Relaxed structures from a DFT study of these cases:
- an O vacancy with added H near the interface of amorphous Al2O3 on amorphous InGa3Zn2O8
- an O vacancy near the interface of amorphous Al2O3 on amorphous InGa3Zn2O8

They can include metastable forms and reference structures, such as a clean host or a free molecule. Learned potentials proposed many of the starting structures, and made any amorphous part.

A periodic cell (Al52Ga30HIn10O157Zn20, charge +1), relaxed in HSE06:
270
Lattice="11 0 0 0 11 0 0 0 25.3497" pbc="T T T"
Ga 8.356 3.945 0.231
O 7.847 9.379 0.224
O 0.248 9.889 0.266
In 2.477 3.903 0.467
Zn 7.558 0.33 0.728
Zn 3.558 0.683 0.678
O 5.553 7.19 0.664
Ga 9.561 9.079 0.925
Ga 5.505 5.232 0.976
Ga 3.428 7.34 0.984
O 3.654 5.468 1.144
O 5.759 3.181 1.215
O 8.944 5.48 1.165
In 10.968 6.185 1.239
O 1.497 7.714 1.171
O 8.948 2.844 1.595
O 0.316 0.979 1.73
O 2.944 2.288 1.689
Zn 10.895 2.863 1.661
O 3.265 10.108 1.733
Zn 1.417 9.698 1.878
O 8.963 10.541 2.142
O 6.264 0.351 2.189
O 0.762 4.457 2.316
O 9.857 7.798 2.32
Ga 6.023 2.089 2.626
O 5.971 5.529 2.791
Zn 8.286 6.423 2.771
O 3.917 7.818 2.758
Ga 10.272 0.376 3.141
O 7.22 8.01 3.062
Zn 8.655 3.677 3.272
Ga 5.596 7.301 3.347
Ga 3.832 9.863 3.447
Ga 2.815 2.009 3.473
In 7.268 10.01 3.473
O 0.362 9.835 3.587
O 7.266 2.445 3.94
O 4.638 2.543 3.868
Zn 4.765 4.579 3.916
O 0.924 6.716 3.86
Ga 10.697 8.078 3.954
O 2.858 0.343 4.136
Ga 1.254 4.809 4.068
O 9.996 1.836 4.277
O 8.679 5.244 4.299
Zn 2.775 7.131 4.288
O 5.401 9.737 4.382
O 1.746 2.952 4.583
O 3.087 5.212 4.659
O 8.617 10.673 4.941
O 2.938 8.902 5.019
Zn 1.586 10.327 5.114
Ga 8.298 1.519 5.206
O 5.138 7.213 5.164
Ga 5.473 2.456 5.567
O 5.9 4.261 5.621
O 10.03 8.029 5.632
O 0.514 4.703 5.811
Zn 10.698 2.908 5.861
Ga 4.591 8.841 5.966
O 6.636 1.153 6.111
In 7.805 4.98 6.202
Zn 4.806 5.853 6.427
O 8.745 2.861 6.49
In 2.43 3.871 6.52
Zn 10.745 6.341 6.581
O 4.04 2.447 6.741
In 9.115 9.581 6.699
O 0.589 10.305 6.709
O 4.532 10.432 6.986
O 7.101 9.177 7.237
O 0.958 2.479 7.447
Ga 6.301 10.813 7.372
O 9.179 5.739 7.462
O 1.306 7.076 7.494
O 3.613 5.093 7.735
O 6.315 6.001 7.662
Zn 1.519 0.616 7.76
O 4.223 8.041 7.781
Ga 0.857 8.771 7.798
O 8.874 0.269 8.074
Ga 4.447 1.923 8.446
In 8.046 2.211 8.47
O 10.112 8.888 8.493
O 6.129 1.163 8.693
Zn 2.878 6.71 8.678
Ga 3.869 9.778 8.666
In 6.186 7.823 8.772
O 3.156 0.738 8.888
O 2.05 9.516 8.931
Ga 5.475 4.829 8.959
O 7.142 3.982 9.085
Ga 0.382 2.739 9.222
Zn 8.802 5.113 9.222
O 9.657 3.211 9.516
O 5.483 9.696 9.628
O 0.27 0.876 9.71
O 4.507 3.301 9.652
O 1.633 3.955 9.828
Ga 9.616 10.927 9.771
Ga 9.497 7.916 9.919
O 4.895 6.296 9.973
O 7.779 7.331 9.991
Zn 1.938 0.052 10.367
O 10.072 6.241 10.353
Zn 6.31 0.236 10.556
O 8.236 0.993 10.561
O 2.145 6.925 10.627
Ga 3.101 3.355 10.826
O 9.803 9.473 10.999
In 0.762 5.427 11.133
O 2.998 9.818 11.356
O 2.473 1.767 11.542
In 9.153 2.582 11.646
Zn 7.857 6.299 11.733
Ga 4.464 6.36 11.762
Ga 2.231 8.288 11.895
O 10.997 3.541 11.952
O 3.584 4.667 12.044
O 5.358 1.022 12.072
O 8.239 4.449 12.161
O 6.101 6.879 12.445
Zn 3.708 0.169 12.531
O 10.335 1.117 12.84
Ga 1.12 1.557 12.832
Ga 9.883 9.081 12.839
O 3.524 7.463 12.981
O 8.535 7.814 12.989
O 0.667 8.322 12.992
O 0.664 5.641 13.258
Ga 6.22 1.869 13.41
O 2.009 0.085 13.541
Ga 6.775 8.227 13.539
O 8.064 2.112 13.622
O 6.029 3.672 13.699
Al 0.094 4.051 13.65
Zn 4.157 4.148 13.772
Al 7.864 4.071 13.842
O 6.596 10.014 13.787
O 1.333 2.876 14.07
Al 0.754 7.045 14.255
O 9.76 10.022 14.416
Ga 9.489 0.946 14.573
O 9.606 4.035 14.583
Al 3.77 7.488 14.811
O 7.549 5.564 14.857
O 4.255 5.71 15.038
O 5.562 1.364 15.121
O 5.842 7.595 15.121
O 3.403 9.28 15.103
Al 2.055 10.475 15.165
O 2.132 6.773 15.265
O 10.393 7.292 15.31
Al 6.522 10.848 15.305
O 3.352 3.433 15.504
Al 5.918 5.788 15.656
Al 8.848 6.499 15.716
Al 1.525 2.51 15.838
O 8.12 0.366 15.895
O 10.617 1.895 15.88
Al 2.612 5.123 15.892
Al 10.014 9.001 15.909
O 2.368 0.96 16.051
O 0.924 4.272 16.144
O 8.34 8.209 16.103
O 0.725 9.665 16.064
Al 4.858 2.705 16.167
Al 9.96 3.57 16.357
O 5.895 4.128 16.503
O 5.792 9.816 16.505
Al 6.654 8.232 16.71
Al 4.13 9.36 16.731
O 8.229 2.882 16.88
O 9.143 5.192 16.913
O 4.162 7.654 17.039
O 6.813 6.345 17.235
Al 7.474 4.439 17.268
Al 8.09 1.232 17.442
O 2.752 5.312 17.633
O 4.411 1.976 17.667
O 2.983 10.199 17.651
O 1.662 2.52 17.811
Al 1.232 9.619 17.794
Al 2.8 1.03 17.922
O 10.289 9.09 18.144
O 10.434 3.46 18.2
Al 1.303 4.335 18.218
Al 2.994 6.98 18.164
O 6.648 0.677 18.305
O 1.528 7.956 18.253
O 6.922 8.597 18.439
O 9.47 0.815 18.466
Al 0.043 1.796 18.539
O 0.99 0.194 18.607
O 0.262 5.752 18.579
H 7.791 4.549 18.901
Al 9.654 5.037 18.881
Al 7.342 6.965 18.927
Al 10.855 7.446 18.942
O 9.055 6.784 19.056
Al 5.246 1.613 19.207
Al 9.552 10.255 19.344
Al 6.472 10.143 19.369
O 3.526 0.941 19.665
O 4.849 9.381 19.695
O 3.612 6.78 19.796
O 1.935 4.25 20.038
O 6.117 6.317 20.021
O 6.073 3.034 20.125
O 8.045 10.073 20.212
O 0.543 1.887 20.263
Al 1.042 0.146 20.492
O 5.864 0.553 20.598
O 9.784 4.708 20.634
Al 5.004 7.822 20.646
O 2.167 9.741 20.582
O 0.225 7.517 20.665
Al 3.829 10.464 20.668
Al 5.99 4.718 20.774
Al 2.944 5.506 20.801
O 10.501 10.328 20.788
Al 1.352 3.056 21.227
Al 6.654 1.891 21.486
O 4.324 4.598 21.465
Al 0.067 5.847 21.505
Al 1.779 8.165 21.541
O 6.4 8.474 21.569
O 1.829 6.277 21.9
O 3.668 8.218 21.873
Al 7.683 9.556 21.878
O 8.316 2.37 21.998
O 7.213 4.883 22.086
Al 8.929 4.25 22.158
O 1.075 0.376 22.281
O 2.698 2.451 22.278
O 0.434 4.014 22.362
O 3.995 10.955 22.454
Al 10.684 10.174 22.603
Al 4.126 3.369 22.734
O 9.788 6.05 22.718
O 9.162 9.056 22.72
O 7.166 0.082 22.841
O 5.662 2.499 22.835
Al 2.54 0.808 23.045
O 0.875 8.821 23.034
O 5.067 6.394 23.355
Al 8.488 1.337 23.46
Al 6.637 5.792 23.507
Al 4.272 7.91 23.476
Al 5.443 10.823 23.519
Al 9.298 7.48 23.552
O 9.997 0.472 23.867
O 9.3 3.817 23.951
Al 0.069 3.962 24.059
O 7.639 7.127 24.076
O 5.449 9.151 24.104
O 4.064 3.476 24.471
O 2.942 8.016 24.623
O 2.127 0.539 24.694
Al 5.739 2.596 24.791
Al 1.108 8.383 24.778
O 5.13 0.876 24.886
O 7.55 1.905 24.855
O 6.668 4.597 24.864
O 0.949 5.148 24.997
O 10.327 7.692 24.979
O 0.53 2.586 25.057
Al 6.626 8.223 25.072
Al 0.416 0.746 25.219

A periodic cell (Al52Ga30In10O158Zn20), relaxed in r2SCAN:
270
Lattice="11 0 0 0 11 0 0 0 25.3497" pbc="T T T"
O 5.372 7.06 0.126
O 7.856 9.415 0.146
Ga 8.245 3.984 0.271
O 0.243 9.919 0.299
In 2.419 3.852 0.488
Zn 7.56 0.357 0.675
Zn 3.609 0.648 0.724
Ga 5.431 5.213 0.896
Ga 9.539 9.115 0.946
O 8.85 5.56 1.042
Ga 3.217 7.268 1.088
O 5.838 3.237 1.159
O 3.585 5.426 1.173
In 10.906 6.183 1.311
O 1.387 7.751 1.257
O 8.93 2.892 1.58
O 3.012 2.26 1.677
O 3.252 10.045 1.695
O 0.326 0.976 1.811
Zn 10.854 2.838 1.795
Zn 1.381 9.794 1.954
O 6.232 0.389 2.123
O 8.954 10.601 2.073
O 0.778 4.439 2.289
O 9.764 7.816 2.336
Ga 6.013 2.126 2.602
O 7.061 8.09 2.647
O 5.942 5.607 2.676
Zn 8.172 6.454 2.706
O 3.886 7.771 2.749
Ga 10.202 0.362 3.244
Zn 8.696 3.695 3.321
Ga 5.576 7.355 3.381
Ga 3.817 9.842 3.427
In 7.256 10.035 3.402
Ga 2.821 2.017 3.473
O 0.331 9.828 3.626
O 4.63 2.581 3.833
O 0.881 6.7 3.796
O 7.258 2.495 3.898
Zn 4.767 4.631 3.872
Ga 10.649 8.06 3.964
O 2.851 0.327 4.095
Ga 1.248 4.797 4.065
O 9.962 1.973 4.22
O 8.633 5.339 4.235
Zn 2.7 7.142 4.344
O 5.412 9.671 4.318
O 1.741 2.96 4.562
O 3.081 5.25 4.641
O 8.711 10.732 4.803
O 2.959 8.901 5.012
Zn 1.603 10.341 5.142
Ga 8.267 1.565 5.186
O 5.245 7.217 5.186
Ga 5.457 2.487 5.553
O 5.875 4.3 5.56
O 9.962 7.991 5.629
O 0.479 4.723 5.794
Zn 10.641 2.943 5.889
O 6.602 1.117 6.009
Ga 4.631 8.844 5.981
In 7.784 5.065 6.187
Zn 4.779 5.846 6.41
O 8.682 2.918 6.469
In 2.399 3.882 6.545
Zn 10.725 6.344 6.602
O 4.016 2.454 6.715
In 9.104 9.612 6.654
O 0.537 10.301 6.688
O 4.516 10.462 6.953
O 7.055 9.177 7.14
O 0.911 2.481 7.415
O 1.318 7.082 7.442
Ga 6.301 10.838 7.356
O 9.173 5.756 7.501
O 6.303 6.005 7.646
Zn 1.486 0.622 7.73
O 3.614 5.109 7.745
O 4.208 8.054 7.756
Ga 0.831 8.767 7.792
O 8.806 0.292 8.014
Ga 4.412 1.937 8.432
In 8.01 2.263 8.468
O 10.084 8.923 8.496
Ga 3.844 9.806 8.64
O 6.105 1.196 8.657
Zn 2.868 6.729 8.681
In 6.18 7.843 8.75
O 3.117 0.749 8.879
O 2.027 9.514 8.922
Ga 5.44 4.841 8.953
Ga 0.351 2.751 9.196
O 7.108 4.02 9.178
Zn 8.751 5.145 9.259
O 9.634 3.244 9.517
O 5.464 9.723 9.602
O 0.23 0.887 9.686
O 4.485 3.303 9.657
Ga 9.581 10.908 9.707
O 1.612 3.97 9.791
O 4.833 6.329 9.938
Ga 9.487 7.933 9.93
O 7.756 7.368 9.999
Zn 1.872 0.053 10.347
O 10.018 6.25 10.412
Zn 6.291 0.252 10.534
O 8.204 0.979 10.534
O 2.058 6.963 10.581
Ga 3.067 3.362 10.807
O 9.833 9.496 10.995
In 0.741 5.422 11.135
O 2.946 9.848 11.351
O 2.453 1.779 11.553
In 9.138 2.566 11.61
Zn 7.888 6.306 11.734
Ga 4.46 6.363 11.732
Ga 2.155 8.313 11.851
O 5.319 1.041 12.046
O 0.012 3.512 11.963
O 3.519 4.694 12.033
O 8.28 4.451 12.147
O 6.098 6.867 12.419
Zn 3.659 0.213 12.504
Ga 1.088 1.593 12.829
Ga 9.867 9.127 12.825
O 10.303 1.136 12.874
O 3.495 7.495 12.896
O 8.51 7.866 12.967
O 0.642 8.342 13.034
O 0.618 5.647 13.29
Ga 6.18 1.877 13.393
Ga 6.746 8.268 13.491
O 1.971 0.108 13.556
O 8.024 2.13 13.632
O 5.984 3.701 13.657
Al 0.049 4.053 13.657
Zn 4.073 4.106 13.746
Al 7.866 4.065 13.809
O 6.602 10.058 13.769
O 1.286 2.887 14.117
Al 0.693 7.05 14.294
O 9.756 10.062 14.42
Ga 9.471 0.994 14.598
O 9.588 3.982 14.633
O 7.582 5.599 14.715
Al 3.753 7.509 14.669
O 4.203 5.723 14.975
O 5.735 7.628 15.019
O 5.541 1.355 15.118
O 3.358 9.265 15.121
Al 2 10.475 15.168
O 2.123 6.835 15.273
O 10.305 7.287 15.337
Al 6.534 10.843 15.313
Al 5.919 5.773 15.446
O 3.323 3.443 15.53
Al 8.693 6.567 15.816
O 8.114 0.432 15.912
Al 1.526 2.549 15.875
Al 2.631 5.191 15.927
Al 9.965 9.005 15.858
O 10.601 1.929 15.998
O 2.322 0.954 16.083
Al 4.839 2.693 16.148
O 0.703 9.634 16.123
O 0.965 4.336 16.227
O 8.275 8.312 16.162
Al 9.907 3.61 16.422
O 5.863 4.124 16.394
O 5.802 9.812 16.516
Al 4.135 9.375 16.705
Al 6.521 8.124 16.787
O 6.836 6.326 16.941
O 8.174 2.955 17.015
O 9.111 5.241 16.979
Al 7.364 4.549 17.237
O 4.375 7.731 17.224
Al 8.071 1.268 17.474
O 4.413 1.973 17.67
O 2.822 5.395 17.69
O 3.029 10.207 17.695
O 1.677 2.559 17.847
Al 2.782 1.04 17.935
Al 1.271 9.603 17.854
O 10.43 3.52 18.247
Al 1.317 4.4 18.209
O 6.64 0.629 18.305
Al 3.208 7.018 18.309
O 10.413 9.095 18.304
O 1.705 7.973 18.431
O 9.46 0.839 18.497
Al 0.042 1.835 18.522
O 6.856 8.542 18.496
O 1.008 0.218 18.626
O 0.277 5.817 18.596
Al 9.646 5.139 18.907
O 7.603 4.675 19.053
Al 10.971 7.491 19.063
Al 5.241 1.557 19.198
O 9.144 6.912 19.237
Al 6.417 10.103 19.342
Al 9.582 10.291 19.37
O 6.657 5.712 19.587
Al 7.542 7.391 19.607
O 3.501 0.957 19.681
O 3.95 6.68 19.948
O 4.891 9.258 20.006
O 1.98 4.284 20.065
O 6.141 2.784 20.185
O 8.035 10.018 20.18
O 0.527 1.918 20.27
Al 1.04 0.18 20.515
O 5.77 0.416 20.55
O 2.174 9.782 20.647
O 9.889 4.751 20.652
Al 3.853 10.519 20.723
Al 6.128 4.412 20.771
O 0.29 7.525 20.803
O 10.477 10.385 20.846
Al 3.065 5.444 20.867
Al 4.918 7.796 21.08
Al 1.365 3.069 21.222
O 6.838 7.981 21.186
O 4.448 4.46 21.439
Al 6.722 1.587 21.572
Al 0.166 5.832 21.577
Al 1.791 8.239 21.672
Al 7.722 9.486 21.849
O 1.95 6.262 21.939
O 8.366 2.329 21.975
Al 8.992 4.252 22.106
O 7.285 4.86 22.054
O 3.58 8.348 22.136
O 1.048 0.43 22.314
O 2.691 2.445 22.276
O 0.478 4.016 22.402
O 3.967 0.017 22.499
Al 4.171 3.255 22.71
O 5.196 6.63 22.719
O 9.178 9.058 22.735
Al 10.667 10.247 22.661
O 6.995 10.945 22.654
O 5.699 2.389 22.831
O 9.84 5.989 22.804
Al 2.507 0.827 23.091
O 0.849 8.885 23.114
Al 6.623 5.853 23.382
Al 5.41 10.826 23.53
Al 8.838 1.828 23.617
Al 9.329 7.471 23.569
Al 4.269 7.82 23.706
O 10.047 0.573 23.949
O 9.326 3.637 23.923
O 7.632 7.162 23.988
O 5.487 9.131 24.021
Al 0.099 4.003 24.1
O 4.09 3.501 24.438
O 2.142 0.564 24.748
O 6.614 4.633 24.715
O 2.85 7.913 24.704
O 7.554 1.941 24.824
Al 5.755 2.584 24.759
O 5.158 0.864 24.915
Al 1.05 8.408 24.852
O 0.927 5.223 25.01
O 10.3 7.713 25.01
O 0.562 2.627 25.111
Al 6.657 8.236 25.054
Al 0.446 0.77 25.311

A periodic cell (Al52Ga30HIn10O157Zn20, charge +1), relaxed in r2SCAN:
270
Lattice="11 0 0 0 11 0 0 0 25.3497" pbc="T T T"
O 7.851 9.33 0.23
Ga 8.344 4.027 0.323
O 0.296 9.886 0.304
In 2.503 3.875 0.464
Zn 7.533 0.273 0.631
Zn 3.622 0.666 0.718
O 5.569 7.126 0.701
Ga 9.584 9.08 0.943
Ga 5.517 5.19 0.982
Ga 3.434 7.305 1.018
O 5.813 3.175 1.2
O 3.664 5.429 1.198
O 8.968 5.548 1.161
O 1.522 7.726 1.223
In 0.018 6.198 1.301
O 8.98 2.87 1.602
O 3.003 2.268 1.694
Zn 10.921 2.863 1.719
O 3.305 10.068 1.719
O 0.359 0.993 1.783
Zn 1.454 9.679 1.928
O 6.268 0.329 2.136
O 8.987 10.554 2.114
O 0.81 4.446 2.32
O 9.877 7.806 2.349
Ga 6.046 2.065 2.613
O 6.015 5.484 2.804
Zn 8.325 6.415 2.82
O 3.94 7.794 2.782
O 7.243 7.997 3.049
Ga 10.278 0.358 3.179
Zn 8.716 3.629 3.333
Ga 5.628 7.261 3.339
Ga 3.865 9.834 3.445
In 7.292 10.011 3.445
Ga 2.836 1.994 3.476
O 0.392 9.833 3.614
O 0.957 6.699 3.843
O 7.292 2.406 3.926
O 4.663 2.515 3.864
Zn 4.787 4.55 3.918
Ga 10.735 8.07 3.976
O 2.883 0.319 4.121
Ga 1.286 4.793 4.082
O 10.006 1.88 4.261
O 8.729 5.225 4.315
Zn 2.801 7.119 4.33
O 5.436 9.757 4.388
O 1.764 2.933 4.585
O 3.12 5.2 4.676
O 8.699 10.671 4.893
O 2.969 8.894 5.034
Zn 1.633 10.341 5.145
Ga 8.316 1.501 5.217
O 5.186 7.209 5.163
Ga 5.49 2.419 5.572
O 5.917 4.228 5.619
O 10.052 7.985 5.642
O 0.534 4.696 5.821
Zn 10.701 2.912 5.877
Ga 4.642 8.844 5.973
O 6.663 1.114 6.108
In 7.814 4.983 6.226
Zn 4.812 5.838 6.396
O 8.758 2.853 6.49
In 2.444 3.848 6.544
Zn 10.771 6.32 6.616
O 4.044 2.412 6.733
In 9.135 9.563 6.683
O 0.584 10.291 6.699
O 4.542 10.442 6.989
O 7.1 9.149 7.189
O 0.954 2.46 7.445
Ga 6.32 10.793 7.404
O 9.215 5.713 7.488
O 1.374 7.045 7.467
O 6.332 5.994 7.625
O 3.66 5.073 7.735
Zn 1.502 0.594 7.776
O 4.239 8.04 7.772
Ga 0.884 8.737 7.773
O 8.86 0.247 8.061
Ga 4.443 1.907 8.45
O 10.134 8.834 8.444
In 8.04 2.214 8.469
O 6.13 1.166 8.694
Zn 2.931 6.703 8.688
Ga 3.87 9.775 8.668
In 6.204 7.805 8.76
O 3.147 0.726 8.899
Ga 5.465 4.815 8.927
O 2.046 9.501 8.931
O 7.142 3.994 9.087
Ga 0.379 2.749 9.224
Zn 8.795 5.141 9.265
O 9.651 3.218 9.512
O 5.516 9.7 9.602
O 0.265 0.874 9.699
O 4.518 3.285 9.657
O 1.649 3.96 9.795
Ga 9.599 10.939 9.768
O 4.881 6.296 9.919
O 7.825 7.258 9.934
Ga 9.537 7.89 9.892
O 10.159 6.238 10.32
Zn 1.918 0.042 10.376
O 8.209 0.998 10.543
Zn 6.296 0.236 10.565
O 2.246 6.932 10.659
Ga 3.103 3.343 10.816
O 9.82 9.471 10.944
In 0.828 5.424 11.16
O 3.027 9.831 11.34
O 2.446 1.773 11.533
In 9.118 2.613 11.629
Zn 7.799 6.32 11.719
Ga 4.373 6.408 11.702
Ga 2.224 8.33 11.926
O 5.296 1.076 12.011
O 10.993 3.542 11.952
O 3.514 4.694 12.021
O 8.23 4.494 12.141
O 6.037 6.931 12.351
Zn 3.667 0.21 12.54
O 10.274 1.123 12.789
Ga 1.058 1.587 12.793
Ga 9.849 9.089 12.782
O 8.473 7.86 12.902
O 3.497 7.479 13.004
O 0.639 8.326 12.98
Ga 6.168 1.929 13.342
O 0.646 5.635 13.276
O 1.929 0.082 13.489
Ga 6.711 8.249 13.49
O 8.01 2.144 13.581
O 5.995 3.732 13.664
Al 0.03 4.06 13.671
O 6.549 10.051 13.707
Al 7.824 4.141 13.831
Zn 4.134 4.238 13.752
O 1.224 2.846 14.091
Al 0.725 7.047 14.264
O 9.718 10.059 14.337
Ga 9.431 0.989 14.529
O 9.531 4.019 14.594
O 7.521 5.641 14.804
Al 3.775 7.505 14.828
O 5.496 1.389 15.033
O 4.263 5.726 15.078
O 5.788 7.644 15.069
O 3.317 9.311 15.079
Al 1.95 10.482 15.123
Al 6.466 10.883 15.229
O 2.115 6.792 15.271
O 10.317 7.305 15.252
O 3.295 3.444 15.433
Al 5.952 5.776 15.706
O 8.07 0.397 15.837
Al 8.775 6.499 15.798
Al 9.945 9.011 15.78
O 10.486 1.927 15.921
Al 1.429 2.525 15.853
Al 2.598 5.136 15.888
O 2.252 0.951 16.036
Al 4.768 2.694 16.088
O 8.302 8.275 16.094
O 0.63 9.677 16.07
O 0.927 4.302 16.16
Al 9.788 3.61 16.412
O 5.725 9.872 16.438
O 5.807 4.106 16.523
Al 6.587 8.293 16.671
Al 4.064 9.424 16.686
O 9.207 5.248 16.942
O 4.136 7.721 17.025
O 8.108 2.877 17.082
O 6.752 6.48 17.2
Al 8.087 1.169 17.429
O 4.345 1.912 17.567
O 2.76 5.33 17.636
O 2.94 10.209 17.682
O 1.623 2.53 17.813
Al 6.976 3.994 17.843
Al 1.156 9.636 17.812
Al 2.742 1.029 17.914
Al 2.986 7.009 18.149
O 6.602 0.666 18.228
O 10.4 3.477 18.213
Al 1.277 4.358 18.189
O 1.521 7.978 18.263
O 10.315 9.131 18.291
O 6.908 8.704 18.407
O 9.428 0.792 18.514
O 0.971 0.225 18.634
Al -0.001 1.817 18.558
O 0.284 5.785 18.636
Al 9.63 5.115 18.789
Al 7.349 7.043 18.844
H 7.856 4.809 18.959
O 9.061 6.877 19.049
Al 10.857 7.484 18.981
Al 5.232 1.723 19.116
O 6.015 3.44 19.329
Al 6.479 10.228 19.33
Al 9.499 10.249 19.43
O 3.531 0.985 19.659
O 3.615 6.819 19.791
O 4.929 9.481 19.86
O 1.95 4.235 20.023
O 6.12 6.405 19.954
O 0.502 1.905 20.29
O 7.971 10.073 20.297
Al 0.99 0.164 20.517
O 5.96 0.905 20.528
Al 6.02 4.767 20.595
O 9.796 4.765 20.585
O 2.131 9.752 20.599
O 0.21 7.544 20.724
Al 5.023 7.834 20.677
Al 3.753 10.511 20.666
Al 2.971 5.492 20.754
O 10.448 10.373 20.873
Al 1.368 3.061 21.219
O 4.394 4.548 21.356
Al 0.07 5.851 21.474
Al 1.78 8.163 21.569
O 6.411 8.291 21.715
Al 6.829 1.514 21.88
O 1.843 6.235 21.881
O 3.658 8.19 21.907
Al 7.635 9.462 21.943
O 7.221 4.857 21.983
O 8.42 2.344 22.07
Al 8.958 4.277 22.073
O 1.082 0.407 22.31
O 2.726 2.492 22.287
O 0.392 3.976 22.359
O 3.978 10.967 22.446
Al 4.195 3.391 22.705
Al 10.678 10.203 22.668
O 5.741 2.536 22.835
O 9.795 5.979 22.769
O 9.156 9.059 22.796
O 6.942 10.942 22.781
Al 2.549 0.856 23.063
O 0.887 8.84 23.068
Al 6.637 5.755 23.435
O 5.021 6.26 23.389
Al 4.253 7.797 23.494
Al 9.304 7.451 23.586
Al 5.344 10.696 23.578
Al 8.939 1.872 23.718
O 10.103 0.565 23.986
O 9.355 3.673 24.008
Al 0.143 4.01 24.075
O 7.635 7.073 24.077
O 5.387 9.049 24.184
O 4.108 3.467 24.458
O 2.926 7.923 24.637
O 2.19 0.552 24.723
O 7.581 1.877 24.842
Al 5.781 2.579 24.771
O 6.72 4.575 24.826
Al 1.125 8.371 24.806
O 5.156 0.851 24.885
O 0.987 5.21 25.001
O 10.346 7.684 25.003
O 0.612 2.627 25.092
Al 6.633 8.158 25.104
Al 0.502 0.748 25.295
